Relaxed surfaces of YZr4N4 (I4/m)

Miller indices refer to the conventional cell with roughly a = 7.5 Å, c = 4.6 Å. A slab's termination, or an adsorbate's site, needn't be the most stable one. Unless it was free, the lattice is the bulk crystal's, which may come from another functional.

A (001) slab (20 N, 5 Y and 20 Zr atoms), relaxed in r2SCAN+rVV10:
45
Lattice="7.4075 0 0 0 7.4075 0 0 0 24.4304" pbc="T T F"
Y 0 0 7.544
N 5.108 0.764 7.591
N 0.764 2.299 7.591
N 6.643 5.108 7.591
N 2.299 6.643 7.591
Zr 2.891 1.35 7.761
Zr 6.058 2.891 7.761
Zr 1.35 4.516 7.761
Zr 4.516 6.058 7.761
Zr 5.102 0.803 9.928
N 2.943 1.42 9.939
Zr 0.803 2.306 9.928
N 5.987 2.943 9.939
N 1.42 4.465 9.939
Zr 6.605 5.102 9.928
N 4.465 5.987 9.939
Zr 2.306 6.605 9.928
Y 3.704 3.704 9.976
Y 0 0 12.215
N 5.128 0.771 12.215
Zr 2.882 1.355 12.215
N 0.771 2.28 12.215
Zr 6.053 2.882 12.215
Zr 1.355 4.525 12.215
N 6.637 5.128 12.215
Zr 4.525 6.053 12.215
N 2.28 6.637 12.215
Zr 5.102 0.803 14.502
N 2.943 1.42 14.491
Zr 0.803 2.306 14.502
N 5.987 2.943 14.491
Y 3.704 3.704 14.454
N 1.42 4.465 14.491
Zr 6.605 5.102 14.502
N 4.465 5.987 14.491
Zr 2.306 6.605 14.502
Zr 2.891 1.35 16.67
Zr 6.058 2.891 16.67
Zr 1.35 4.516 16.67
Zr 4.516 6.058 16.67
N 5.108 0.764 16.84
N 0.764 2.299 16.84
N 6.643 5.108 16.84
N 2.299 6.643 16.84
Y 0 0 16.886

A (310) slab (20 N, 5 Y and 20 Zr atoms), relaxed in r2SCAN+rVV10:
45
Lattice="4.5652 0 0 2.2826 11.7123 0 0 0 24.9301" pbc="T T F"
Y 4.565 2.322 7.631
N 4.565 9.336 7.702
N 2.283 11.608 7.725
N 4.565 4.775 7.755
N 2.283 7.036 7.831
Zr 2.283 9.328 7.82
Zr 2.283 4.894 7.872
Zr 4.565 11.487 7.911
Zr 4.565 7.082 8.001
Zr 4.565 4.63 10.015
N 2.283 0.06 10.087
Zr 4.565 0.113 10.072
N 4.565 2.332 10.054
N 2.283 4.679 10.051
Zr 2.283 2.379 10.196
Zr 2.283 6.906 10.224
N 4.565 6.965 10.159
Y 4.566 9.35 10.179
Zr 4.565 11.675 12.29
N 4.565 0.008 12.368
N 2.283 2.269 12.42
Zr 4.565 2.226 12.46
Y 2.283 4.685 12.465
N 2.283 7.101 12.51
Zr 4.565 7.144 12.471
Zr 2.283 9.407 12.64
N 4.565 9.362 12.562
Zr 2.283 2.464 14.706
Zr 2.283 6.991 14.734
Y 4.565 0.02 14.751
N 4.565 2.404 14.771
N 2.282 9.31 14.843
N 2.283 4.691 14.879
Zr 4.565 4.739 14.915
N 4.565 7.037 14.876
Zr 4.565 9.257 14.858
Zr 4.565 2.288 16.929
Zr 2.283 9.595 17.019
Zr 2.283 0.041 17.11
N 2.283 2.334 17.099
Zr 2.283 4.476 17.058
N 4.565 0.033 17.228
N 4.565 4.594 17.175
N 4.565 9.474 17.205
Y 4.565 7.048 17.299

A (110) slab (24 N, 6 Y and 24 Zr atoms), relaxed in r2SCAN+rVV10:
54
Lattice="4.5652 0 0 0 10.4758 0 0 0 31.0136" pbc="T T F"
Y 0 0.279 7.605
N 0 2.178 8.744
Zr 0 7.479 8.809
N 2.283 7.453 8.763
Zr 2.283 2.196 8.917
N 0 9.406 9.661
N 2.283 4.136 9.81
Zr 2.283 9.407 9.823
Zr 0 4.078 9.924
N 0 6.328 10.627
Zr 2.283 6.25 10.553
Zr 0 1 10.721
N 2.283 1.089 10.793
N 0 3.099 11.829
Zr 0 8.259 11.804
N 2.283 8.302 11.772
Zr 2.283 3.004 11.888
Y 0 5.256 12.869
Y 2.283 10.458 12.875
N 0 7.398 13.949
N 2.283 2.139 13.985
Zr 0 2.226 13.965
Zr 2.283 7.465 13.951
N 0 4.171 15.035
N 2.283 9.39 15.038
Zr 2.283 4.175 15.114
Zr 0 9.396 15.129
Zr 2.283 1.063 15.9
Zr 0 6.317 15.885
N 0 1.067 15.979
N 2.283 6.324 15.976
Zr 0 3.012 17.049
N 2.283 3.099 17.028
Zr 2.283 8.249 17.062
N 0 8.315 17.065
Y 2.283 5.255 18.139
Y 0 10.458 18.145
Zr 2.283 2.234 19.126
N 0 2.139 19.185
N 2.283 7.412 19.241
Zr 0 7.455 19.21
N 2.283 4.149 20.221
Zr 0 4.238 20.292
N 0 9.386 20.387
Zr 2.283 9.463 20.46
Zr 0 1.16 21.09
N 2.283 1.102 21.204
Zr 2.283 6.306 21.191
N 0 6.308 21.353
Zr 2.283 3.042 22.097
Zr 0 8.234 22.205
N 0 3.06 22.269
N 2.283 8.261 22.25
Y 0 4.958 23.409

A (103) slab (28 N, 7 Y and 28 Zr atoms), relaxed in r2SCAN+rVV10:
63
Lattice="7.4075 0 0 -3.7037 11.3433 0 0 0 25.4035" pbc="T T F"
Zr 6.075 2.501 7.757
N 0.727 1.949 7.856
N 5.167 0.635 8.064
Zr 2.813 1.257 8.061
Y 3.722 11.119 8.112
N -1.385 10.51 8.346
N 2.925 9.018 8.676
Zr 0.794 9.976 8.653
Zr -2.323 8.494 8.972
N 4.448 6.373 9.277
Zr 2.337 6.976 9.271
Y 3.706 4.145 9.495
Zr -0.807 5.515 9.511
N 1.411 4.901 9.554
N 5.997 3.342 9.76
Zr 0.824 2.802 9.908
N 2.928 1.856 10.127
Zr 5.076 1.236 10.315
Zr -1.389 10.979 10.664
N 0.768 10.41 10.792
Zr 2.901 9.555 10.974
N -2.283 8.923 11.105
Y 0.002 8.189 11.279
N 2.284 7.431 11.356
Zr 4.513 6.821 11.54
N -0.762 5.925 11.613
Zr 1.391 5.341 11.815
Zr 6.042 3.73 12.047
N 0.763 3.148 12.188
Zr 2.887 2.261 12.384
N 5.122 1.656 12.537
Y 0 0.919 12.702
N 2.285 0.181 12.866
Zr 0.817 10.92 13.019
N 2.941 10.032 13.216
Zr -2.338 9.451 13.356
Zr 2.313 7.84 13.589
N 4.466 7.256 13.791
Zr -0.809 6.359 13.863
N 1.419 5.75 14.047
Y 3.701 4.991 14.125
N 5.986 4.258 14.298
Zr 0.802 3.625 14.429
N 2.936 2.77 14.611
Zr 5.093 2.202 14.739
Zr 2.332 0.601 15.089
N 0.776 11.325 15.276
Zr 2.88 10.379 15.495
N -2.293 9.838 15.643
N 2.293 8.279 15.849
Zr 4.51 7.666 15.892
Y -0.002 9.036 15.908
Zr 1.366 6.204 16.133
N -0.744 6.808 16.127
Zr -1.381 4.687 16.431
N 0.778 4.162 16.728
Zr 2.909 3.204 16.75
N 5.088 2.67 17.058
Zr 4.594 0.58 17.343
N 2.241 1.203 17.339
Y -0.018 2.062 17.291
N 2.977 11.231 17.548
Zr -2.372 10.68 17.647

A (110) slab (12 N, 3 Y and 12 Zr atoms), relaxed in r2SCAN+rVV10 with the first 9 atoms held:
27
Lattice="4.5652 0 0 2.2826 5.2379 0 0 0 29.9455" pbc="T T F"
Y 2.283 0 12.888
N 2.283 2.144 13.969
Zr 4.565 2.23 13.956
N 4.565 4.157 15.032
Zr 2.283 4.17 15.118
Zr 2.283 1.068 15.895
N 4.565 1.081 15.982
N 2.283 3.094 17.044
Zr 4.565 3.008 17.058
Y 4.565 0.191 7.589
N 4.565 2.091 8.752
Zr 2.283 2.124 8.892
N 2.283 4.175 9.654
Zr 4.565 4.097 9.845
Zr 4.565 0.979 10.72
N 2.283 1.077 10.765
Zr 2.283 3.035 11.831
N 4.565 3.069 11.817
Y 2.283 5.23 18.151
N 4.565 2.152 19.227
Zr 2.283 2.253 19.154
N 2.283 4.145 20.361
Zr 4.565 4.21 20.441
Zr 4.565 1.1 21.086
N 2.283 1.114 21.227
Zr 2.283 2.936 22.164
N 4.565 2.95 22.263

A (100) slab (24 N, 6 Y and 24 Zr atoms), relaxed in r2SCAN+rVV10:
54
Lattice="4.5652 0 0 0 14.815 0 0 0 26.4112" pbc="T T F"
Y 0 14.551 7.549
N 0 12.478 8.412
N 0 4.93 8.473
Zr 2.283 4.924 8.555
Zr 2.283 12.438 8.653
Zr 0 2.836 9.051
N 2.283 2.949 9.118
N 2.283 10.311 9.073
Zr 0 10.36 9.18
N 0 0.691 9.805
Zr 2.283 0.785 9.922
N 0 8.212 9.883
Zr 2.283 8.316 9.988
Zr 0 6.114 10.388
N 2.283 5.96 10.461
Zr 0 13.433 10.58
N 2.283 13.367 10.64
Y 2.283 3.667 11.396
Y 2.283 11.117 11.438
Zr 0 1.368 12.146
N 2.283 1.41 12.115
N 2.283 8.813 12.103
Zr 0 8.79 12.181
Zr 2.283 6.566 12.626
N 0 6.635 12.701
Zr 2.283 13.996 12.736
N 0 14.057 12.794
N 2.283 4.461 13.617
Zr 0 4.523 13.675
N 2.283 11.883 13.71
Zr 0 11.953 13.785
Zr 2.283 9.729 14.231
N 0 2.294 14.297
Zr 2.283 2.335 14.265
N 0 9.705 14.308
Y 0 0.036 15.015
Y 0 7.402 14.973
Zr 2.283 5.086 15.832
N 0 5.152 15.771
Zr 2.283 12.405 16.024
N 0 12.559 15.951
Zr 0 10.202 16.423
Zr 0 2.919 16.489
N 2.283 10.307 16.528
N 2.283 3.013 16.606
Zr 2.283 8.159 17.231
N 0 0.755 17.293
N 0 8.208 17.339
Zr 2.283 0.868 17.36
Zr 0 6.081 17.759
Zr 0 13.595 17.856
N 2.283 13.588 17.938
N 2.283 6.041 17.999
Y 2.283 3.968 18.862

A (411) slab (28 N, 7 Y and 28 Zr atoms), relaxed in r2SCAN+rVV10:
63
Lattice="8.6214 0 0 -0.4438 8.6899 0 0 0 26.5715" pbc="T T F"
Zr 1.285 5.436 7.812
N 2.383 7.219 7.807
Zr 4.112 0.32 8.148
N 5.338 2.28 8.207
Y 6.71 4.251 8.151
N 8.091 6.307 8.435
Zr 0.733 8.237 8.749
N 2.455 1.41 8.85
Zr 3.614 3.224 8.977
N 8.007 0.629 9.441
Zr 6.489 7.432 9.438
Zr 0.655 2.469 9.687
N 1.874 4.505 9.712
Y 3.306 6.442 9.851
N 4.513 8.473 10.037
Zr 6.19 1.734 10.084
N 7.428 3.654 10.381
Zr 0.024 5.509 10.578
N 4.339 2.835 11.04
Zr 3.182 0.933 11.051
Zr 5.652 4.692 11.389
N 6.868 6.673 11.472
Y 0.001 0.016 11.694
N 1.294 2.033 11.785
Zr 2.508 4.004 11.8
N 3.852 5.869 12.145
Zr 5.012 7.755 12.228
Zr 8.146 3.158 12.649
N 0.708 5.048 12.709
N 3.694 0.2 13.137
Zr 2.033 6.922 13.064
Y 4.995 2.213 13.286
N 6.297 4.226 13.434
Zr 7.514 6.194 13.508
Zr 1.844 1.268 13.922
N 0.217 8.068 13.863
Zr 4.535 5.361 14.343
N 5.694 7.247 14.427
Zr 7.483 0.422 14.772
N 0.075 2.393 14.786
Y 1.368 4.41 14.878
N 2.679 6.443 15.1
Zr 3.895 8.424 15.183
N 5.652 1.591 15.531
Zr 6.809 3.493 15.52
Zr 0.901 7.608 15.994
N 2.562 0.772 16.191
Zr 3.801 2.692 16.488
N 5.034 4.643 16.535
Y 6.241 6.674 16.721
Zr 0.715 1.958 16.884
N 7.673 8.612 16.86
N 1.984 3.797 17.13
Zr 3.058 5.685 17.133
Zr 6.377 1.202 17.594
N 7.536 3.016 17.722
Zr 0.192 4.879 17.822
N 1.456 6.809 18.136
Y 3.281 0.175 18.421
N 4.653 2.146 18.365
Zr 5.879 4.106 18.423
N 7.163 5.897 18.764
Zr -0.359 7.68 18.76

A (100) slab (12 N, 3 Y and 12 Zr atoms), relaxed in r2SCAN+rVV10 with the first 9 atoms held:
27
Lattice="4.5652 0 0 0 7.4075 0 0 0 25.6596" pbc="T T F"
Y 2.283 3.704 11.354
N 2.283 1.423 12.105
Zr 0 1.371 12.176
Zr 2.283 6.586 12.725
N 0 6.656 12.777
N 2.283 4.455 13.634
Zr 0 4.526 13.686
Zr 2.283 2.332 14.236
N 0 2.281 14.306
Y 0 7.205 7.572
N 0 5.114 8.374
Zr 2.283 5.074 8.615
Zr 0 2.988 9.084
N 2.283 2.964 9.074
N 0 0.729 9.791
Zr 2.283 0.868 9.913
Zr 0 6.049 10.56
N 2.283 5.991 10.603
Y 0 7.402 15.003
N 0 5.129 15.884
Zr 2.283 5.029 15.96
Zr 0 2.852 16.397
N 2.283 2.936 16.501
N 0 0.812 17.336
Zr 2.283 0.853 17.285
Zr 0 6.19 17.807
N 2.283 6.174 17.894

A (112) slab (40 N, 10 Y and 40 Zr atoms), relaxed in r2SCAN+rVV10:
90
Lattice="5.7136 0 0 0 20.9515 0 0 0 25.7627" pbc="T T F"
Y 0.304 20.77 7.482
Zr 1.105 3.003 8.208
Zr 1.195 13.449 8.22
N 1.23 18.867 8.165
N 1.167 8.238 8.291
N 1.971 1.018 8.48
Zr 1.985 6.379 8.64
N 2.169 11.62 8.627
Zr 2.019 16.904 8.623
N 2.79 4.08 8.88
Zr 2.658 9.438 8.926
N 2.829 14.566 8.902
Zr 2.853 19.917 9.027
Zr 3.805 2.151 9.313
N 3.757 7.396 9.297
N 3.796 17.829 9.325
Zr 3.856 12.683 9.446
Y 4.796 15.699 9.547
Y 4.747 5.209 9.556
N 0.068 3.069 10.133
Zr 5.698 8.266 10.077
N 0.13 13.568 10.138
Zr 0.036 18.74 10.13
N 1.018 6.324 10.544
Zr 1.135 1.056 10.631
Zr 1.126 11.558 10.647
N 1.059 16.789 10.552
N 1.87 9.416 10.922
Zr 1.832 4.151 10.953
Zr 1.862 14.664 10.957
N 1.91 19.872 11.004
N 2.898 2.149 11.408
Zr 2.909 7.464 11.445
N 2.916 12.628 11.439
Zr 2.922 17.943 11.444
Y 3.891 0.002 11.871
Y 3.899 10.47 11.873
Zr 4.871 3.008 12.206
N 4.899 8.323 12.233
Zr 4.916 13.495 12.244
N 4.894 18.802 12.247
N 0.128 1.073 12.676
Zr 0.215 6.315 12.715
N 0.164 11.551 12.714
Zr 0.217 16.795 12.691
N 0.99 4.162 13.049
Zr 0.939 9.399 13.048
N 1.026 14.641 13.087
Zr 0.937 19.87 13.072
Zr 1.952 2.219 13.519
N 1.969 7.391 13.53
N 1.974 17.863 13.516
Zr 1.997 12.706 13.557
Y 2.969 5.243 13.89
Y 2.977 15.711 13.892
N 3.952 3.086 14.323
Zr 3.959 8.25 14.317
Zr 3.946 18.722 14.319
N 3.969 13.565 14.355
Zr 5.005 1.049 14.806
N 4.997 6.298 14.841
Zr 5.035 11.562 14.809
N 4.958 16.793 14.759
Zr 0.028 4.156 15.116
Zr 0.02 14.658 15.132
N 0.136 9.389 15.219
N 0.095 19.877 15.211
N 1.024 2.146 15.625
N 1.086 12.644 15.63
Zr 1.118 17.926 15.632
Zr 1.17 7.448 15.686
Y 2.072 0.015 16.216
Y 2.121 10.505 16.206
Zr 3.012 3.031 16.316
Zr 3.063 13.563 16.45
N 3.072 18.836 16.438
N 3.111 8.318 16.466
Zr 4.015 16.748 16.736
Zr 4.209 6.275 16.836
N 4.039 1.147 16.861
N 4.077 11.633 16.883
N 4.698 4.094 17.136
Zr 4.883 9.335 17.123
Zr 4.849 19.761 17.139
N 4.897 14.696 17.282
Zr 5.673 2.264 17.543
N 5.701 7.476 17.472
Zr 0.049 12.711 17.555
N 5.638 17.799 17.597
Y 0.85 15.895 18.281

A (111) slab (24 N, 6 Y and 24 Zr atoms), relaxed in r2SCAN+rVV10:
54
Lattice="8.7013 0 0 -2.3952 8.3651 0 0 0 25.9416" pbc="T T F"
Zr 4.968 0.03 7.891
N -0.645 4.213 7.911
Zr 7.491 2.292 8.508
Y 4.337 3.125 8.519
N 2.05 6.464 8.505
Zr 1.096 4.449 8.914
N 6.725 0.058 8.981
N 3.801 1.019 9.367
Zr 6.882 5.183 9.362
N 0.611 2.23 9.661
Zr 3.84 6.409 9.778
N 6.277 3.159 10.041
Zr 0.808 7.334 10.144
Y -2.376 8.337 10.249
Zr 5.587 1.045 10.75
N -0.002 5.177 10.674
Zr 2.459 1.909 11.002
N 5.696 6.157 11.125
Zr -0.498 3.133 11.437
N 2.602 7.264 11.428
Zr 5.154 4.018 11.834
N -0.479 8.264 11.791
Y 1.953 5.066 12.13
N 4.338 1.939 12.421
Zr -1.232 6.153 12.371
N 1.313 2.848 12.778
Zr 4.419 6.986 12.828
Zr 1.447 8.27 13.113
N 6.948 4.043 13.164
N 3.924 4.952 13.521
Zr 0.792 0.738 13.57
Y 6.309 1.825 13.812
Zr 3.107 2.873 14.108
N 6.345 6.992 14.151
Zr 0.058 3.758 14.504
N 3.264 7.992 14.514
N 2.565 0.734 14.817
Zr 5.803 4.982 14.939
Zr 2.674 5.846 15.192
N -0.438 1.714 15.268
Y -0.459 6.919 15.693
Zr 5.059 7.922 15.798
N 1.985 3.732 15.901
Zr 4.422 0.482 16.164
N -1.05 4.661 16.28
Zr 1.379 1.708 16.58
N 4.461 5.872 16.574
Zr 7.166 2.442 17.028
N 1.537 6.833 16.961
N 6.211 0.427 17.436
Y 3.924 3.766 17.422
Zr 0.77 4.599 17.433
N 0.205 2.678 18.03
Zr 3.294 6.861 18.051

A (120) slab (28 N, 7 Y and 28 Zr atoms), relaxed in r2SCAN+rVV10 with the first 27 atoms held:
63
Lattice="4.5652 0 0 0 16.5636 0 0 0 28.5034" pbc="T T F"
Zr 2.283 5.031 12.497
Zr 2.283 1.535 12.557
N 0 1.621 12.572
N 0 5.017 12.583
Y 2.283 14.907 12.619
N 0 8.234 12.655
Zr 2.283 8.22 12.741
N 0 11.63 12.667
Zr 2.283 11.716 12.681
Zr 0 6.504 14.213
N 2.283 6.59 14.228
Zr 0 10 14.154
N 2.283 9.986 14.24
N 2.283 0.036 14.323
Zr 0 0.122 14.338
Y 0 3.313 14.275
N 2.283 13.203 14.311
Zr 0 13.189 14.397
Zr 2.283 14.97 15.81
Y 2.283 8.282 15.932
Zr 2.283 11.473 15.87
N 0 11.559 15.884
N 0 14.955 15.896
N 0 1.609 15.968
N 0 5.005 15.979
Zr 2.283 5.091 15.994
Zr 2.283 1.594 16.054
Y 0 0.301 7.673
N 2.283 13.272 7.802
Zr 0 13.294 7.894
N 0 11.701 9.234
N 0 14.947 9.224
Y 2.283 5.216 9.292
Zr 2.283 11.814 9.344
N 0 1.705 9.361
Zr 2.283 14.917 9.366
Zr 2.283 1.67 9.497
Zr 0 0.014 10.875
N 2.283 0.048 10.943
N 2.283 3.37 10.874
Y 0 9.991 10.885
N 2.283 13.268 10.939
Zr 0 3.24 11.028
N 2.283 6.648 11.001
Zr 0 13.203 10.962
Zr 0 6.636 11.159
Zr 0 3.404 17.416
Zr 0 16.5 17.372
N 2.283 16.508 17.419
Zr 0 10.018 17.548
N 2.283 3.375 17.556
N 2.283 9.907 17.61
N 2.283 6.507 17.708
Y 0 13.171 17.672
Zr 0 6.536 17.808
Zr 2.283 4.783 19.042
N 0 4.761 19.128
Zr 2.283 8.322 19.094
N 0 8.284 19.239
Zr 2.283 11.367 19.23
N 0 11.495 19.335
Zr 0 9.818 20.609
N 2.283 9.828 20.731

A (112) slab (20 N, 5 Y and 20 Zr atoms), relaxed in r2SCAN+rVV10 with the first 16 atoms held:
45
Lattice="5.7136 0 0 0 10.4758 0 0 0 25.336" pbc="T T F"
Zr 1.845 4.17 10.944
N 1.924 9.394 10.978
N 2.899 2.144 11.403
Zr 2.911 7.468 11.408
Y 3.89 0 11.835
Zr 4.869 3.008 12.262
N 4.881 8.332 12.267
N 0.142 1.081 12.692
Zr 0.221 6.306 12.726
Zr 0.933 9.408 13.037
N 1.012 4.157 13.071
Zr 1.999 2.23 13.501
N 1.987 7.382 13.496
Y 2.978 5.238 13.928
N 3.969 3.094 14.36
Zr 3.957 8.245 14.354
Y 0.276 10.304 7.497
Zr 1.103 3.013 8.205
N 1.201 8.394 8.17
N 1.958 1.036 8.484
Zr 1.991 6.431 8.615
N 2.787 4.092 8.882
Zr 2.842 9.447 9.003
Zr 3.805 2.166 9.319
N 3.778 7.347 9.307
Y 4.757 5.215 9.552
N 0.076 3.081 10.145
Zr 0.022 8.257 10.141
N 1.041 6.304 10.548
Zr 1.13 1.061 10.633
Zr 5.019 1.067 14.798
N 5.001 6.303 14.856
Zr 0.044 4.163 15.143
N 0.123 9.386 15.209
N 1.045 2.151 15.622
Zr 1.162 7.45 15.698
Y 2.086 0.022 16.201
Zr 3.027 3.032 16.344
N 3.112 8.316 16.482
N 4.057 1.149 16.864
Zr 4.219 6.281 16.863
Zr 4.872 9.356 17.134
N 4.711 4.1 17.165
Zr 5.698 2.27 17.549
N 5.704 7.494 17.484
